Relaxed point defects in AlSb (P63mc)

Each is one defect in a periodic cell, named by the atoms that it adds and removes. Nearby atoms may have rearranged, and its site needn't be the most stable one. Unless it was free, the lattice is the bulk crystal's, which may come from another functional.

One Sb vacancy (Al24Sb23, charge +3), relaxed in r2SCAN:
47
Lattice="8.7086 0 -7.1756 -4.3543 7.5419 -7.1756 4.3543 7.5419 7.1756" pbc="T T T"
Al 4.376 5.003 -10.707
Al 1.728 8.542 -10.6
Sb 4.314 5.019 -8.054
Sb 2.138 8.769 -8.031
Sb 6.528 8.793 -8.047
Al 6.475 6.265 -7.184
Al 4.329 10.048 -7.236
Al 8.715 10.044 -7.154
Al 6.531 13.798 -7.178
Al 2.137 6.242 -7.148
Sb 4.366 10.074 -4.556
Sb 4.344 2.582 -4.533
Sb -2.182 6.228 -4.523
Sb 2.192 6.304 -4.481
Sb 6.477 6.325 -4.521
Sb 0.062 10.129 -4.513
Sb 8.716 10.058 -4.486
Sb 6.58 13.78 -4.516
Al 2.201 1.251 -3.591
Al 0.04 5.041 -3.586
Al 2.226 8.815 -3.59
Al 6.527 8.847 -3.588
Al 4.363 12.556 -3.587
Al 4.349 5.058 -3.54
Al 0.05 12.599 -3.525
Al 8.723 5.592 -3.428
Al -1.688 8.538 -3.427
Sb 2.231 1.202 -0.896
Sb 4.348 5.029 -0.889
Sb 8.675 5.042 -0.872
Sb -0.018 5.093 -0.888
Sb 2.166 8.805 -0.913
Sb 6.485 8.791 -0.913
Sb 10.789 8.752 -0.912
Sb -0.021 12.548 -0.877
Sb 4.344 12.542 -0.912
Al -0.024 2.496 -0.659
Al 4.337 2.541 0.002
Al 2.19 6.3 -0.031
Al 6.488 6.302 0.024
Al 4.329 10.044 0.009
Al 8.642 10.051 -0.029
Al 2.168 13.77 -0.024
Sb 2.267 6.29 2.641
Sb 6.555 6.29 2.691
Sb 4.377 10.066 2.7
Al 2.184 8.809 3.568

One Sb vacancy (Al24Sb23, charge -3), relaxed in r2SCAN:
47
Lattice="8.7086 0 -7.1756 -4.3543 7.5419 -7.1756 4.3543 7.5419 7.1756" pbc="T T T"
Al 6.307 8.754 -10.719
Sb 2.144 8.794 -8.286
Sb 4.267 5.006 -8.095
Sb 6.436 8.754 -8.017
Al 2.142 6.389 -7.157
Al 8.623 10.018 -7.161
Al 8.554 2.391 -7.096
Al 4.279 2.516 -7.074
Al 6.458 6.23 -7.142
Al 0.029 9.943 -7.149
Al 4.198 9.983 -7.112
Al 6.46 13.777 -7.057
Al 8.652 2.457 -4.535
Sb -2.196 6.232 -4.481
Sb 2.143 6.292 -4.454
Sb 8.675 10.048 -4.479
Sb 4.618 2.414 -4.428
Sb 6.461 6.28 -4.449
Sb -0.131 10.013 -4.447
Sb 4.312 10.137 -4.423
Sb 6.598 14.165 -4.417
Al 2.313 1.314 -3.621
Al 8.549 4.824 -3.552
Al 4.297 4.924 -3.619
Al -0.027 4.982 -3.585
Al 10.845 8.722 -3.616
Al 2.108 8.827 -3.561
Al 6.476 8.799 -3.578
Al -0.032 12.547 -3.587
Al 8.601 12.6 -3.635
Al 4.493 12.699 -3.614
Sb 2.118 1.263 -0.915
Sb -0.083 4.937 -0.894
Sb 4.302 4.948 -0.895
Sb 8.656 4.976 -0.853
Sb 2.11 8.746 -0.863
Sb 10.749 8.72 -0.949
Sb 6.484 8.766 -0.889
Sb -0.066 12.55 -0.895
Sb 4.343 12.58 -0.903
Al 2.107 6.19 0.017
Al 6.474 6.234 0.028
Al 4.305 10.043 0.003
Al 2.135 13.819 -0.005
Sb 2.068 6.176 2.708
Sb 6.537 6.293 2.719
Sb 4.369 9.986 2.694

One Sb vacancy (Al24Sb23, charge +1), relaxed in r2SCAN:
47
Lattice="8.7086 0 -7.1756 -4.3543 7.5419 -7.1756 4.3543 7.5419 7.1756" pbc="T T T"
Al 6.425 8.853 -10.822
Sb 2.211 8.81 -8.156
Sb 4.317 4.996 -8.092
Sb 6.48 8.832 -8.13
Al 2.166 6.292 -7.203
Al 6.484 6.287 -7.245
Al 8.685 10.049 -7.196
Al -2.175 6.26 -7.144
Al 4.33 10.051 -7.127
Al 8.679 2.486 -7.001
Sb 6.526 6.279 -4.561
Sb 4.432 2.51 -4.468
Sb -2.196 6.299 -4.459
Sb 2.159 6.304 -4.504
Sb 8.715 10.024 -4.501
Sb -0.05 10.087 -4.539
Sb 4.339 10.096 -4.461
Sb 6.576 13.876 -4.531
Al 6.74 1.347 -3.698
Al 4.347 5.045 -3.621
Al 8.703 5.031 -3.624
Al 2.129 8.81 -3.582
Al 6.535 8.797 -3.581
Al 8.697 12.54 -3.601
Al 0.046 12.565 -3.577
Al 4.378 12.625 -3.57
Al 2.201 1.257 -3.533
Al 0.013 5.009 -3.547
Sb 4.34 5.04 -0.939
Sb 8.69 4.991 -0.944
Sb 2.147 8.79 -0.906
Sb 6.513 8.789 -0.905
Sb 0.009 12.564 -0.903
Sb 4.348 12.566 -0.898
Sb 2.157 1.252 -0.822
Sb -0.01 4.991 -0.824
Sb 10.873 8.801 -0.843
Al 4.373 2.527 -0.055
Al 2.177 6.281 -0.004
Al 6.512 6.273 -0.026
Al 10.878 6.254 -0.036
Al 4.334 10.042 -0.007
Al 8.672 10.041 0.029
Sb 2.217 6.242 2.68
Sb 6.551 6.299 2.668
Sb 4.385 10.039 2.683
Al 2.195 8.78 3.616

One Sb vacancy (Al24Sb23, charge -1), loosely relaxed in r2SCAN:
47
Lattice="8.7086 0 -7.1756 -4.3543 7.5419 -7.1756 4.3543 7.5419 7.1756" pbc="T T T"
Al 6.137 8.937 -11.34
Sb 6.441 8.823 -8.371
Sb 4.336 4.997 -8.114
Sb 2.261 8.842 -8.137
Al 6.515 6.306 -7.277
Al 8.62 10.016 -7.258
Al 2.179 6.303 -7.213
Al 4.411 2.501 -7.147
Al 4.402 10.042 -7.108
Al 6.517 13.839 -7.133
Al 8.962 2.254 -6.637
Sb 6.509 6.324 -4.561
Sb 4.451 2.575 -4.465
Sb -2.172 6.265 -4.483
Sb 2.095 6.324 -4.498
Sb 8.699 10.046 -4.522
Sb -0.083 10.076 -4.548
Sb 6.628 14.183 -4.453
Sb 4.361 10.142 -4.432
Al 2.247 1.26 -3.601
Al 7.011 1.948 -3.631
Al 8.343 4.543 -3.563
Al 4.309 5.119 -3.648
Al 2.115 8.842 -3.58
Al 6.536 8.802 -3.565
Al 8.656 12.603 -3.647
Al 4.45 12.718 -3.607
Al -0.011 4.955 -3.478
Al 10.871 8.693 -3.54
Sb 2.259 1.191 -0.92
Sb 8.692 5.004 -0.883
Sb 4.326 5.056 -0.939
Sb 2.141 8.76 -0.886
Sb 6.576 8.771 -0.882
Sb 4.387 12.531 -0.928
Sb -0.016 12.564 -0.895
Sb 11.023 8.831 -0.79
Sb -0.003 4.834 -0.726
Al 4.418 2.524 -0.062
Al 6.517 6.248 0.009
Al 4.364 10.011 -0.018
Al 2.215 13.75 0.001
Al 2.129 6.236 0.065
Sb 6.517 6.282 2.694
Sb 4.367 9.995 2.677
Sb 1.968 6.085 2.766
Al 4.291 5.028 3.588

One Sb vacancy (Al24Sb23, charge -2, atomic moments summing to 0.4 μB), loosely relaxed in r2SCAN:
47
Lattice="8.7086 0 -7.1756 -4.3543 7.5419 -7.1756 4.3543 7.5419 7.1756" pbc="T T T"
Al 6.142 8.798 -10.86
Sb 2.235 8.851 -8.285
Sb 4.309 4.998 -8.093
Sb 6.452 8.792 -8.114
Al 6.481 6.271 -7.176
Al 2.174 6.371 -7.216
Al 0.041 10.001 -7.204
Al 8.643 10.031 -7.191
Al 4.338 2.501 -7.116
Al 4.29 10.036 -7.093
Al 6.492 13.798 -7.108
Al 8.595 2.349 -6.891
Sb -2.178 6.24 -4.474
Sb 2.135 6.303 -4.493
Sb 6.503 6.321 -4.479
Sb -0.173 10.017 -4.49
Sb 8.692 10.038 -4.497
Sb 6.66 14.161 -4.455
Sb 4.68 2.483 -4.448
Sb 4.31 10.148 -4.412
Al 7.911 2.131 -4.189
Al 2.337 1.295 -3.588
Al 8.465 4.676 -3.564
Al 4.332 5.013 -3.638
Al 2.078 8.827 -3.561
Al 6.495 8.816 -3.573
Al 8.651 12.578 -3.632
Al 4.477 12.727 -3.617
Al -0.014 4.969 -3.544
Sb 2.128 1.259 -0.87
Sb 4.312 5.005 -0.916
Sb 8.671 5.003 -0.863
Sb 2.125 8.749 -0.868
Sb 10.827 8.746 -0.942
Sb 6.51 8.783 -0.884
Sb -0.035 12.556 -0.902
Sb 4.36 12.58 -0.916
Sb -0.066 4.895 -0.816
Al 2.113 6.202 0.035
Al 6.491 6.256 0.019
Al 4.328 10.047 -0.01
Al 2.167 13.804 0.002
Sb 2.016 6.115 2.725
Sb 6.524 6.295 2.711
Sb 4.408 9.991 2.681
Al 2.164 8.689 3.549
Al 4.306 5.002 3.58

One Sb vacancy (Al24Sb23, charge -4, atomic moments summing to 0.3 μB), loosely relaxed in r2SCAN:
47
Lattice="8.7086 0 -7.1756 -4.3543 7.5419 -7.1756 4.3543 7.5419 7.1756" pbc="T T T"
Al 6.203 8.888 -10.808
Sb 2.13 8.79 -8.225
Sb 4.279 5.004 -8.081
Sb 6.445 8.756 -8.072
Al 8.615 10.018 -7.171
Al 4.312 2.496 -7.106
Al 6.47 6.248 -7.142
Al 2.134 6.364 -7.149
Al 0.003 9.948 -7.126
Al 4.228 9.982 -7.124
Al 6.45 13.8 -7.08
Al 8.593 2.425 -6.958
Sb -2.193 6.302 -4.474
Sb 2.164 6.284 -4.453
Sb 8.691 10.064 -4.487
Al 8.29 2.266 -4.411
Sb 4.636 2.436 -4.447
Sb 6.534 6.268 -4.447
Sb -0.112 10.016 -4.43
Sb 4.324 10.09 -4.431
Sb 6.602 14.147 -4.424
Al 2.317 1.327 -3.618
Al 8.618 4.69 -3.623
Al 4.344 4.947 -3.619
Al -0.039 5.015 -3.586
Al 2.128 8.816 -3.555
Al 6.504 8.784 -3.586
Al 8.632 12.615 -3.628
Al 4.491 12.664 -3.626
Sb 10.815 8.752 -0.96
Sb 2.1 1.264 -0.907
Sb -0.087 4.934 -0.894
Sb 4.303 4.957 -0.894
Sb 8.659 4.972 -0.885
Sb 2.111 8.745 -0.862
Sb 6.483 8.764 -0.89
Sb -0.072 12.551 -0.897
Sb 4.325 12.57 -0.903
Al 2.102 6.189 0.016
Al 6.484 6.228 0.024
Al 4.303 10.04 0.005
Al 2.124 13.821 0.004
Sb 2.071 6.198 2.703
Sb 6.54 6.294 2.72
Sb 4.37 10.025 2.688
Al 4.321 5.017 3.579
Al 2.157 8.745 3.557

One Al vacancy (Al23Sb24, charge -3), relaxed in r2SCAN:
47
Lattice="8.7086 0 -7.1756 -4.3543 7.5419 -7.1756 4.3543 7.5419 7.1756" pbc="T T T"
Al 4.39 5.064 -10.774
Al 6.448 8.867 -10.752
Sb 4.369 4.999 -8.075
Sb 2.145 8.783 -8.076
Sb 6.51 8.779 -8.058
Al 6.628 6.226 -7.225
Al 2.178 6.26 -7.189
Al -2.18 6.399 -7.228
Al 4.324 10.038 -7.175
Al 8.682 10.07 -7.186
Sb 8.743 2.527 -4.717
Sb 4.392 2.501 -4.517
Sb -2.14 6.331 -4.514
Sb 2.192 6.285 -4.495
Sb 6.588 6.266 -4.506
Sb -0.017 10.057 -4.506
Sb 4.373 10.068 -4.482
Sb 8.748 10.072 -4.492
Sb 6.561 13.878 -4.511
Al 6.661 1.34 -3.598
Al 8.747 4.912 -3.579
Al 4.392 5.022 -3.598
Al 2.174 8.814 -3.59
Al 6.567 8.787 -3.594
Al 4.391 12.605 -3.592
Al 2.229 1.282 -3.476
Al 0.002 5.062 -3.49
Al 10.905 8.785 -3.49
Sb 4.303 4.996 -0.899
Sb 8.691 5.02 -0.885
Sb 2.149 8.784 -0.899
Sb 6.503 8.788 -0.904
Sb -0.021 12.601 -0.898
Sb 4.327 12.558 -0.901
Sb 1.935 1.376 -0.83
Sb -0.022 4.771 -0.846
Sb 11.065 8.905 -0.841
Al 4.236 2.419 -0.051
Al 2.04 6.221 -0.051
Al 10.839 6.392 -0.054
Al 8.774 9.961 -0.06
Al 6.49 6.257 -0.007
Al 4.325 10.042 0.024
Sb 2.165 6.293 2.662
Sb 6.544 6.319 2.687
Sb 4.378 10.07 2.703
Al 4.358 5.041 3.578

One Al vacancy (Al23Sb24, charge -2, atomic moments summing to 0.5 μB), loosely relaxed in r2SCAN:
47
Lattice="8.7086 0 -7.1756 -4.3543 7.5419 -7.1756 4.3543 7.5419 7.1756" pbc="T T T"
Al 4.387 5.055 -10.772
Al 6.449 8.847 -10.748
Al 2.285 8.867 -10.744
Sb 4.364 5.04 -8.078
Sb 2.12 8.816 -8.058
Sb 6.507 8.799 -8.059
Al 4.429 2.507 -7.175
Al 2.173 6.282 -7.181
Al 6.61 6.26 -7.213
Al -2.17 6.362 -7.213
Al 4.33 10.062 -7.151
Al 8.701 10.058 -7.183
Sb 8.725 2.519 -4.691
Sb 4.384 2.503 -4.478
Sb -2.151 6.32 -4.506
Sb 2.186 6.286 -4.493
Sb 6.571 6.276 -4.499
Sb -0.024 10.05 -4.501
Sb 4.367 10.064 -4.469
Sb 8.74 10.07 -4.49
Sb 6.559 13.869 -4.486
Al 8.721 4.925 -3.576
Al 4.381 5.031 -3.598
Al 2.168 8.805 -3.593
Al 6.565 8.787 -3.596
Al 4.384 12.595 -3.591
Al 2.201 1.258 -3.512
Al -0.005 5.062 -3.51
Sb 1.918 1.328 -0.86
Sb -0.058 4.785 -0.859
Sb 4.316 5.013 -0.905
Sb 8.711 5.044 -0.887
Sb 2.156 8.756 -0.907
Sb 6.563 8.788 -0.912
Sb 11.018 8.861 -0.906
Sb 0.006 12.571 -0.912
Sb 4.341 12.566 -0.911
Al 4.213 2.46 -0.029
Al 2.057 6.208 -0.033
Al 6.512 6.269 0.003
Al 10.912 6.339 -0.006
Al 4.355 10.038 -0.017
Sb 4.398 10.088 2.649
Sb 2.159 6.278 2.677
Sb 6.543 6.297 2.684
Al 4.357 5.028 3.569
Al 2.229 8.801 3.592

One interstitial Sb atom (Al24Sb25, charge +1), relaxed in r2SCAN:
49
Lattice="8.7086 0 -7.1756 -4.3543 7.5419 -7.1756 4.3543 7.5419 7.1756" pbc="T T T"
Sb 4.57 8.526 -12.237
Al 4.451 5.043 -10.713
Al 2.083 8.743 -10.729
Sb 2.197 8.806 -8.067
Sb 6.539 8.834 -8.067
Sb 4.393 5.045 -8.032
Al 2.201 6.284 -7.16
Al 4.36 10.068 -7.174
Al 8.71 10.09 -7.168
Al 4.342 2.536 -7.141
Al -2.147 6.274 -7.075
Al 6.555 6.329 -7.14
Al 6.539 13.827 -7.142
Sb 7.537 3.407 -5.015
Sb 2.252 6.311 -4.479
Sb 6.548 6.537 -4.458
Sb 0.064 10.108 -4.48
Sb 4.334 10.108 -4.496
Sb 8.713 10.107 -4.497
Sb 4.282 2.553 -4.449
Sb -1.965 6.147 -4.403
Sb 6.528 13.746 -4.445
Al 0.195 4.921 -3.55
Al 4.444 5.106 -3.58
Al 10.839 8.783 -3.617
Al 8.711 5.259 -3.517
Al -1.967 8.682 -3.531
Al 2.206 8.812 -3.543
Al 6.515 8.995 -3.523
Al 0.057 12.604 -3.528
Al 4.325 12.56 -3.501
Sb 10.789 8.76 -0.964
Sb 8.714 5.035 -0.873
Sb 0.052 5.09 -0.883
Sb 4.399 5.058 -0.904
Sb 2.178 8.812 -0.867
Sb 6.519 8.836 -0.862
Sb 0.025 12.614 -0.855
Sb 2.252 1.247 -0.845
Sb 4.368 12.564 -0.837
Al -0.064 2.488 -0.239
Al 4.404 2.566 0.02
Al 2.239 6.295 0.016
Al 6.551 6.314 0.015
Al 4.347 10.053 0.055
Sb 2.245 6.278 2.679
Sb 6.565 6.285 2.696
Sb 4.368 9.988 2.73
Al 6.517 8.75 3.65

One interstitial Sb atom (Al24Sb25, charge +3), loosely relaxed in r2SCAN:
49
Lattice="8.7086 0 -7.1756 -4.3543 7.5419 -7.1756 4.3543 7.5419 7.1756" pbc="T T T"
Sb 4.323 7.539 -13.383
Al 4.42 5.002 -10.712
Sb 4.372 5.012 -8.055
Sb 2.157 8.764 -8.059
Sb 6.546 8.845 -8.074
Al 2.21 6.271 -7.164
Al 6.488 6.345 -7.169
Al 4.336 9.987 -7.166
Al 4.322 2.527 -7.082
Al 8.741 9.997 -7.102
Al 0.043 10.098 -7.112
Sb 8.772 2.577 -4.484
Sb -2.111 6.325 -4.469
Sb 2.239 6.332 -4.502
Sb 6.539 6.353 -4.505
Sb 4.427 10.047 -4.505
Sb 6.565 13.828 -4.467
Sb 4.399 2.563 -4.426
Sb 0.104 10.111 -4.448
Sb 8.787 10.056 -4.442
Al 2.225 1.282 -3.589
Al 0.135 5.031 -3.603
Al 4.398 5.081 -3.563
Al 8.705 5.155 -3.605
Al 2.255 8.822 -3.563
Al 6.602 8.837 -3.557
Al -2.064 8.875 -3.56
Al 4.301 12.517 -3.603
Al 6.557 1.307 -3.538
Sb 8.544 4.924 -0.955
Sb 2.201 1.28 -0.878
Sb 4.313 5.036 -0.897
Sb -0.028 5.188 -0.947
Sb 2.203 8.812 -0.896
Sb 6.575 8.778 -0.894
Sb 10.852 8.79 -0.887
Sb -0.014 12.524 -0.896
Sb 4.471 12.486 -0.943
Al -0.002 2.723 -0.064
Al 10.688 6.143 -0.088
Al 2.344 13.729 -0.054
Al 2.183 6.314 0.013
Al 6.467 6.289 0.016
Al 4.395 9.998 0.012
Sb 2.21 6.3 2.691
Sb 6.57 6.33 2.688
Sb 4.427 10.084 2.687
Al 4.397 5.088 3.574
Al 2.276 8.804 3.566

One interstitial Sb atom (Al24Sb25, charge -1), loosely relaxed in r2SCAN:
49
Lattice="8.7086 0 -7.1756 -4.3543 7.5419 -7.1756 4.3543 7.5419 7.1756" pbc="T T T"
Al 4.401 5.061 -10.715
Al 1.911 8.645 -10.691
Sb 4.359 4.968 -8.022
Sb 2.122 8.723 -8.043
Sb 6.525 8.728 -8.027
Al 4.325 9.99 -7.21
Al 8.698 10.015 -7.178
Al 8.631 2.494 -7.135
Al 2.173 6.226 -7.137
Al 6.538 6.223 -7.087
Al -0.067 9.968 -7.122
Sb 10.112 3.054 -4.86
Sb 7.255 3.069 -4.833
Sb -2.12 6.251 -4.501
Sb 2.294 6.28 -4.463
Sb 4.413 10.124 -4.527
Sb 8.713 10.127 -4.499
Sb 6.554 13.777 -4.524
Sb 4.1 2.421 -4.446
Sb 6.567 6.446 -4.417
Sb 0.242 9.994 -4.443
Al 4.469 4.959 -3.581
Al 0.081 5.098 -3.57
Al 8.774 5.069 -3.621
Al 6.541 8.934 -3.574
Al 0.019 12.549 -3.614
Al 4.364 12.605 -3.589
Al -1.925 8.683 -3.489
Al 2.385 8.759 -3.542
Sb 8.688 4.94 -0.955
Sb 2.093 1.184 -0.906
Sb 4.338 4.935 -0.89
Sb -0.003 5.011 -0.908
Sb 2.184 8.747 -0.878
Sb 10.84 8.742 -0.947
Sb 6.498 8.768 -0.907
Sb -0.022 12.517 -0.925
Sb 4.346 12.534 -0.901
Al 2.184 6.226 0.043
Al 6.517 6.223 -0.049
Al 10.846 6.228 -0.048
Al 4.334 10.022 0.024
Al 8.683 9.973 0.048
Al 2.151 13.771 -0.008
Sb 6.533 6.27 2.637
Sb 2.25 6.444 2.706
Sb 4.307 10.15 2.696
Al 6.33 8.724 3.614
Al 2.169 8.915 3.576

One interstitial Sb atom (Al24Sb25, charge -3), relaxed in r2SCAN:
49
Lattice="8.7086 0 -7.1756 -4.3543 7.5419 -7.1756 4.3543 7.5419 7.1756" pbc="T T T"
Sb 4.325 7.525 -12.552
Al 4.348 5.289 -10.966
Al 2.415 8.681 -10.96
Al 6.368 8.701 -10.956
Sb 4.371 5.057 -8.221
Sb 2.223 8.761 -8.219
Sb 6.508 8.786 -8.209
Al 4.371 2.561 -7.255
Al 2.17 6.238 -7.281
Al 6.579 6.28 -7.281
Al 4.342 10.083 -7.28
Al 0.067 10.031 -7.247
Al 8.761 2.423 -6.95
Al -2.276 6.325 -6.931
Al 6.587 13.89 -6.901
Sb 4.512 2.477 -4.561
Sb 2.412 6.228 -4.584
Sb 6.611 6.445 -4.574
Sb -0.063 10.012 -4.552
Sb 4.246 9.985 -4.573
Sb 8.728 10.208 -4.552
Sb 8.782 3.041 -4.313
Sb -1.701 6.083 -4.297
Sb 6.057 13.572 -4.267
Al 2.128 8.716 -3.655
Al 2.332 1.201 -3.598
Al 4.568 5.008 -3.647
Al 6.529 8.94 -3.648
Al 0.436 4.903 -3.487
Al 8.798 5.476 -3.498
Al 3.978 12.341 -3.444
Sb 2.166 8.785 -0.952
Sb 2.232 1.241 -0.925
Sb 4.394 5.035 -0.95
Sb 8.775 5.141 -0.851
Sb 6.524 8.823 -0.942
Sb 10.905 8.833 -0.917
Sb -0.04 12.564 -0.913
Sb 0.09 4.942 -0.84
Sb 4.221 12.549 -0.802
Al -0.04 10.039 -0.071
Al 2.201 6.293 0.005
Al 6.547 6.291 0.002
Al 4.345 10.044 0.019
Sb 6.401 6.241 2.681
Sb 2.264 6.525 2.674
Sb 4.524 10.028 2.696
Al 4.256 4.998 3.584
Al 2.235 9.012 3.595

One interstitial Sb atom (Al24Sb25, charge -2, atomic moments summing to 0.4 μB), relaxed in r2SCAN:
49
Lattice="8.7086 0 -7.1756 -4.3543 7.5419 -7.1756 4.3543 7.5419 7.1756" pbc="T T T"
Sb 4.371 7.563 -12.529
Al 4.357 5.261 -10.906
Al 2.385 8.694 -10.912
Al 6.417 8.722 -10.941
Sb 4.377 5.058 -8.185
Sb 2.228 8.775 -8.192
Sb 6.523 8.808 -8.2
Al 2.171 6.249 -7.273
Al 6.572 6.304 -7.27
Al 4.357 10.081 -7.26
Al 4.382 2.555 -7.24
Al 8.779 2.467 -7.027
Al -2.225 6.331 -6.997
Al 6.609 13.907 -6.935
Sb 4.502 2.491 -4.55
Sb 2.337 6.228 -4.573
Sb 6.566 6.451 -4.568
Sb 4.262 9.972 -4.562
Sb -0.038 10.031 -4.549
Sb 8.732 10.194 -4.538
Sb 8.779 2.988 -4.365
Sb -1.744 6.097 -4.333
Sb 6.097 13.589 -4.294
Al 2.334 1.204 -3.601
Al 4.513 5.021 -3.645
Al 2.132 8.719 -3.638
Al 6.538 8.936 -3.628
Al 0.372 4.847 -3.512
Al 8.722 5.431 -3.485
Al 4 12.349 -3.471
Sb 4.388 5.045 -0.951
Sb 2.25 1.259 -0.93
Sb 0.07 4.978 -0.87
Sb 2.171 8.786 -0.94
Sb 6.538 8.824 -0.933
Sb 10.918 8.835 -0.919
Sb -0.019 12.577 -0.905
Sb 8.782 5.13 -0.843
Sb 4.253 12.539 -0.827
Al 4.427 2.512 -0.063
Al -0.024 10.05 -0.056
Al 2.197 6.289 0.002
Al 6.546 6.294 -0.004
Al 4.353 10.036 0.014
Sb 6.409 6.251 2.675
Sb 2.214 6.448 2.68
Sb 4.503 9.973 2.686
Al 4.265 5.011 3.592
Al 2.216 8.948 3.589

One interstitial Al atom (Al25Sb24, charge +3), loosely relaxed in r2SCAN:
49
Lattice="8.7086 0 -7.1756 -4.3543 7.5419 -7.1756 4.3543 7.5419 7.1756" pbc="T T T"
Al 2.113 8.761 -10.724
Al 6.64 8.857 -10.542
Sb 4.334 4.988 -8.062
Sb 2.139 8.784 -8.066
Sb 6.475 8.785 -7.936
Al 8.57 2.619 -7.312
Al 2.204 6.288 -7.163
Al -0.002 10.062 -7.151
Al 6.516 13.811 -7.175
Al 6.479 6.241 -7.149
Al 8.7 10.03 -7.144
Al 4.281 10.067 -7.146
Al -3.128 8.247 -5.814
Sb 4.35 2.525 -4.482
Sb 2.277 6.34 -4.505
Sb 6.553 6.271 -4.485
Sb 8.706 10.047 -4.482
Sb 0.012 10.057 -4.48
Sb 4.368 10.075 -4.483
Sb 6.562 13.839 -4.507
Sb 8.652 2.566 -4.427
Sb -2.166 6.215 -4.42
Al 0.202 5.026 -3.597
Al 4.393 5.022 -3.561
Al 8.793 5.196 -3.566
Al 2.21 8.828 -3.57
Al 6.533 8.798 -3.582
Al 10.885 8.832 -3.58
Al 4.397 12.575 -3.601
Al 8.65 12.523 -3.542
Sb 2.184 1.266 -1.022
Sb 4.327 5.005 -0.901
Sb 8.701 5.012 -0.911
Sb 0 5.128 -0.928
Sb 2.147 8.805 -0.912
Sb 6.496 8.762 -0.908
Sb 10.818 8.778 -0.91
Sb -0.052 12.522 -0.922
Sb 4.435 12.538 -0.921
Al 2.2 13.648 -0.131
Al 2.203 6.315 -0.003
Al 6.511 6.253 -0.025
Al 4.328 10.024 -0.026
Al 8.643 10.023 0.013
Sb 6.561 6.227 2.657
Sb 2.251 6.339 2.66
Sb 4.32 10.098 2.655
Al 6.495 8.764 3.372
Al 4.372 5.035 3.579

Sb in place of one Al atom (Al47Sb49, charge +2), relaxed in r2SCAN:
96
Lattice="0 0 14.3511 13.063 7.5419 0 0 15.0838 0" pbc="T T T"
Al 4.417 2.562 0.043
Al 2.253 6.313 0.044
Al 6.54 6.286 0.022
Sb 13.058 10.046 0.01
Al 4.352 10.052 0.014
Al 8.639 10.097 0.044
Al 2.164 13.746 0.042
Al 6.522 13.826 0.021
Al 10.816 13.851 0.04
Al 8.707 17.592 0.014
Al 13.059 17.585 0.02
Al 10.89 21.283 0.042
Sb 4.38 2.532 2.704
Sb 2.205 6.301 2.706
Sb 6.541 6.29 2.691
Sb 0.007 10.055 2.691
Sb 4.361 10.061 2.686
Sb 8.694 10.071 2.705
Sb 2.179 13.806 2.703
Sb 6.536 13.831 2.692
Sb 10.87 13.841 2.702
Sb 8.715 17.603 2.686
Sb 10.893 21.347 2.703
Sb 0.005 2.518 2.871
Al 4.371 5.04 3.617
Al 8.696 5.02 3.603
Al 0.002 5.115 3.606
Al 2.182 8.819 3.603
Al 6.516 8.795 3.603
Al 10.814 8.758 3.608
Al 0 12.555 3.615
Al 4.368 12.563 3.601
Al 8.697 12.579 3.615
Al 2.251 16.302 3.605
Al 6.549 16.337 3.601
Al 10.885 16.36 3.601
Sb 4.356 5.026 6.286
Sb 2.171 8.799 6.277
Sb 6.521 8.794 6.277
Sb 10.876 8.791 6.286
Sb 4.351 12.562 6.275
Sb 8.696 12.569 6.285
Sb 13.057 12.57 6.284
Sb 2.174 16.335 6.283
Sb 6.529 16.336 6.275
Sb 10.879 16.338 6.275
Sb 8.7 20.104 6.277
Sb 13.056 20.102 6.285
Al 2.185 6.289 7.169
Al 6.535 6.285 7.181
Al 4.351 10.052 7.181
Al 8.693 10.057 7.172
Al 13.059 10.052 7.162
Al 2.176 13.81 7.17
Al 6.522 13.827 7.179
Al 10.873 13.83 7.173
Al 4.363 17.598 7.171
Al 8.706 17.594 7.18
Al 13.058 17.588 7.179
Al 10.88 21.352 7.173
Sb 0.004 2.514 9.863
Sb 2.195 6.301 9.854
Sb 6.54 6.288 9.86
Sb 0.004 10.054 9.858
Sb 4.36 10.059 9.861
Sb 8.697 10.063 9.857
Sb 2.185 13.815 9.856
Sb 6.534 13.83 9.859
Sb 10.879 13.84 9.858
Sb 4.376 17.608 9.856
Sb 8.713 17.601 9.861
Sb 10.888 21.354 9.857
Al 0.003 5.042 10.687
Al 10.873 8.792 10.691
Al 0.001 12.563 10.749
Al 2.191 16.337 10.689
Al 4.361 5.035 10.752
Al 8.702 5.025 10.76
Al 2.178 8.81 10.757
Al 6.524 8.795 10.761
Al 4.362 12.568 10.759
Al 8.704 12.574 10.752
Al 6.539 16.338 10.757
Al 10.885 16.351 10.761
Sb 4.368 5.034 13.434
Sb 8.694 5.021 13.441
Sb 0.004 5.182 13.403
Sb 10.728 8.706 13.403
Sb 2.165 8.798 13.439
Sb 6.519 8.786 13.442
Sb 4.355 12.568 13.442
Sb 8.691 12.573 13.435
Sb 2.316 16.259 13.404
Sb 6.525 16.329 13.439
Sb 10.885 16.34 13.442
Sb 13.057 20.09 13.432
